Relaxed structures: Pm-3n Nb3Ge(100) on P-421m BaSe3(001)

2 cells of Nb3Ge(100) on 1 of BaSe3(001), with [01-1] along [100]; the film is strained by +0.7% and +0.7% in the plane and −0.3% along its normal. The learned potential PET-MAD placed the film on the substrate, for up to three pairs of terminations. DFT then relaxed up to 6 Å on each side of the interface, with the rest of the substrate held and the rest of the film rigid, and the same atoms of each slab alone.

The interface (12 Ba, 10 Ge, 30 Nb and 36 Se atoms), relaxed in r2SCAN+rVV10:
88
Lattice="7.3075 0 0 0 7.3075 0 0 0 50.4" pbc="T T F"
Se 5.935 2.296 6.5
Se 1.35 5.029 6.51
Se 7.296 3.659 7.89
Ba 7.306 0.019 8.424
Ba 3.65 3.667 8.421
Se 3.659 0.01 9.274
Se 2.22 1.436 10.511
Se 5.088 5.875 10.503
Se 5.886 2.237 10.676
Se 1.414 5.074 10.674
Se 0 3.654 11.978
Ba 0 0 12.702
Ba 3.654 3.654 12.702
Se 3.654 0 13.427
Se 2.256 1.397 14.759
Se 5.051 5.91 14.759
Se 5.91 2.256 14.875
Se 1.397 5.051 14.875
Se 0 3.654 16.207
Ba 0 0 16.931
Ba 3.654 3.654 16.931
Se 3.654 0 17.655
Se 2.256 1.397 18.987
Se 5.051 5.91 18.987
Se 5.91 2.256 19.103
Se 1.397 5.051 19.103
Se 0 3.654 20.435
Ba 0 0 21.16
Ba 3.654 3.654 21.16
Se 3.654 0 21.884
Se 2.256 1.397 23.216
Se 5.051 5.91 23.216
Se 5.91 2.256 23.332
Se 1.397 5.051 23.332
Se 0 3.654 24.664
Ba 0 0 25.388
Ba 3.654 3.654 25.388
Se 3.756 0.068 26.217
Se 1.431 5.061 27.41
Se 5.133 5.834 27.415
Se 2.241 1.399 27.482
Se 5.777 2.019 27.919
Ba 3.519 3.75 29.36
Ba 0.06 7.039 29.449
Se 7.072 3.136 29.634
Se 4.524 1.475 31.568
Se 1.421 4.803 31.642
Se 5.43 5.609 31.745
Nb 6.505 3.13 32.291
Nb 3.065 6.697 32.497
Nb 5.559 0.21 33.828
Ge 0.963 1.097 33.841
Nb 0.077 5.688 33.826
Nb 3.675 2.058 33.95
Nb 1.905 3.795 33.961
Ge 4.548 4.666 34.099
Nb 6.481 2.946 34.988
Nb 2.821 6.6 35.022
Nb 0.063 0.193 36.393
Ge 4.662 1.135 36.393
Nb 1.894 2.032 36.359
Ge 0.984 4.782 36.401
Nb 5.592 5.723 36.357
Nb 3.701 3.831 36.502
Nb 6.48 2.956 37.661
Nb 2.832 6.62 37.674
Nb 5.581 0.227 38.939
Ge 1.008 1.145 38.936
Nb 3.749 2.058 38.936
Nb 1.927 3.881 38.939
Ge 4.662 4.799 38.936
Nb 0.095 5.711 38.936
Nb 6.488 2.969 40.235
Nb 2.834 6.623 40.235
Ge 4.66 1.142 41.413
Ge 1.007 4.796 41.413
Nb 0.091 0.225 41.483
Nb 1.926 2.057 41.486
Nb 3.745 3.879 41.483
Nb 5.579 5.711 41.486
Nb 6.49 2.967 42.921
Nb 2.836 6.62 42.921
Nb 5.54 0.261 43.884
Ge 1.007 1.138 43.906
Nb 3.788 2.014 43.887
Nb 1.886 3.914 43.884
Ge 4.661 4.792 43.906
Nb 0.134 5.668 43.887

The strained slab of Pm-3n Nb3Ge(100) alone (10 Ge and 30 Nb atoms), relaxed in r2SCAN+rVV10:
40
Lattice="7.3075 0 0 0 7.3075 0 0 0 25.6" pbc="T T F"
Nb 6.473 2.87 7.18
Nb 2.933 6.636 7.18
Ge 1.05 1.1 8.371
Nb 1.929 3.873 8.444
Ge 4.703 4.754 8.371
Nb 0.17 5.635 8.444
Nb 5.593 0.21 8.457
Nb 3.814 1.991 8.456
Nb 6.541 2.938 9.583
Nb 2.866 6.571 9.583
Nb 0.112 0.163 10.918
Nb 1.989 2.038 10.918
Nb 3.766 3.816 10.918
Nb 5.642 5.693 10.918
Ge 4.704 1.1 10.956
Ge 1.05 4.754 10.959
Nb 6.528 2.925 12.215
Nb 2.879 6.584 12.215
Nb 5.62 0.185 13.469
Ge 1.048 1.103 13.465
Nb 3.788 2.015 13.465
Nb 1.966 3.839 13.469
Ge 4.702 4.756 13.465
Nb 0.135 5.669 13.465
Nb 6.527 2.927 14.764
Nb 2.873 6.58 14.764
Ge 4.7 1.1 15.943
Ge 1.046 4.753 15.943
Nb 0.131 0.183 16.012
Nb 1.965 2.015 16.016
Nb 3.784 3.836 16.012
Nb 5.619 5.669 16.016
Nb 6.529 2.924 17.45
Nb 2.876 6.578 17.45
Nb 5.58 0.218 18.413
Ge 1.047 1.096 18.436
Nb 3.828 1.972 18.416
Nb 1.926 3.872 18.413
Ge 4.701 4.75 18.436
Nb 0.174 5.625 18.416

The interface (12 Ba, 10 Ge, 30 Nb and 36 Se atoms), relaxed in r2SCAN+rVV10:
88
Lattice="7.3075 0 0 0 7.3075 0 0 0 51.2" pbc="T T F"
Se 5.935 2.296 6.636
Se 1.35 5.029 6.646
Se 7.296 3.659 8.026
Ba 7.306 0.019 8.56
Ba 3.65 3.667 8.557
Se 3.659 0.01 9.41
Se 2.22 1.436 10.647
Se 5.088 5.875 10.639
Se 5.886 2.237 10.812
Se 1.414 5.074 10.81
Se 0 3.654 12.114
Ba 0 0 12.838
Ba 3.654 3.654 12.838
Se 3.654 0 13.563
Se 2.256 1.397 14.895
Se 5.051 5.91 14.895
Se 5.91 2.256 15.011
Se 1.397 5.051 15.011
Se 0 3.654 16.343
Ba 0 0 17.067
Ba 3.654 3.654 17.067
Se 3.654 0 17.791
Se 2.256 1.397 19.123
Se 5.051 5.91 19.123
Se 5.91 2.256 19.239
Se 1.397 5.051 19.239
Se 0 3.654 20.571
Ba 0 0 21.296
Ba 3.654 3.654 21.296
Se 3.654 0 22.02
Se 2.256 1.397 23.352
Se 5.051 5.91 23.352
Se 5.91 2.256 23.468
Se 1.397 5.051 23.468
Se 0 3.654 24.8
Ba 0 0 25.524
Ba 3.654 3.654 25.524
Se 3.652 7.304 26.313
Se 2.217 1.421 27.591
Se 5.074 5.872 27.596
Se 5.843 2.19 27.712
Se 1.453 5.107 27.678
Se 0.002 3.658 28.887
Ba 3.611 3.638 29.807
Ba 7.297 7.271 29.807
Se 3.574 7.245 30.859
Se 1.135 2.426 31.776
Se 6.063 4.804 31.774
Nb 4.473 0.84 33.17
Nb 6.292 2.652 33.2
Nb 0.893 4.566 33.208
Nb 2.71 6.374 33.175
Ge 3.594 3.607 33.415
Ge 7.245 7.264 33.414
Nb 1.817 1.73 34.298
Nb 5.367 5.487 34.296
Ge 7.245 3.608 35.725
Nb 6.321 0.892 35.77
Nb 4.53 2.685 35.771
Nb 2.654 4.531 35.77
Nb 0.861 6.325 35.77
Ge 3.593 7.262 35.758
Nb 1.772 1.774 36.977
Nb 5.412 5.442 36.977
Nb 4.505 0.872 38.278
Nb 6.329 2.69 38.275
Ge 3.593 3.608 38.276
Nb 0.852 4.526 38.278
Nb 2.675 6.344 38.275
Ge 7.246 7.262 38.276
Nb 1.766 1.782 39.568
Nb 5.419 5.436 39.568
Ge 7.242 3.606 40.76
Ge 3.588 7.26 40.76
Nb 6.322 0.872 40.852
Nb 4.512 2.683 40.853
Nb 2.668 4.526 40.852
Nb 0.859 6.337 40.853
Nb 1.766 1.776 42.199
Nb 5.419 5.43 42.199
Nb 4.47 0.835 43.316
Nb 6.364 2.723 43.319
Nb 0.816 4.489 43.316
Nb 2.71 6.377 43.319
Ge 3.587 3.607 43.375
Ge 7.241 7.26 43.375
Nb 1.759 1.781 44.584
Nb 5.413 5.435 44.584

The strained slab of Pm-3n Nb3Ge(100) alone (10 Ge and 30 Nb atoms), relaxed in r2SCAN+rVV10:
40
Lattice="7.3075 0 0 0 7.3075 0 0 0 25.6" pbc="T T F"
Ge 3.583 3.6 7.124
Ge 7.237 7.254 7.124
Nb 4.465 0.829 7.195
Nb 6.356 2.719 7.193
Nb 0.811 4.482 7.196
Nb 2.702 6.373 7.192
Nb 1.756 1.773 8.139
Nb 5.409 5.427 8.139
Nb 6.307 0.875 9.613
Nb 4.514 2.67 9.612
Nb 2.653 4.529 9.613
Nb 0.86 6.324 9.612
Ge 7.238 3.599 9.654
Ge 3.584 7.252 9.654
Nb 1.758 1.772 10.843
Nb 5.411 5.426 10.843
Nb 4.498 0.864 12.13
Nb 6.322 2.681 12.127
Ge 3.585 3.599 12.128
Nb 0.844 4.517 12.13
Nb 2.668 6.335 12.127
Ge 7.239 7.253 12.128
Nb 1.758 1.774 13.421
Nb 5.412 5.428 13.421
Ge 7.234 3.598 14.612
Ge 3.58 7.252 14.612
Nb 6.315 0.863 14.705
Nb 4.505 2.675 14.706
Nb 2.661 4.517 14.705
Nb 0.851 6.329 14.706
Nb 1.758 1.767 16.052
Nb 5.412 5.421 16.052
Nb 4.462 0.826 17.169
Nb 6.357 2.715 17.171
Ge 3.58 3.598 17.227
Nb 0.808 4.48 17.169
Nb 2.703 6.368 17.171
Ge 7.233 7.252 17.227
Nb 1.752 1.773 18.436
Nb 5.405 5.427 18.436
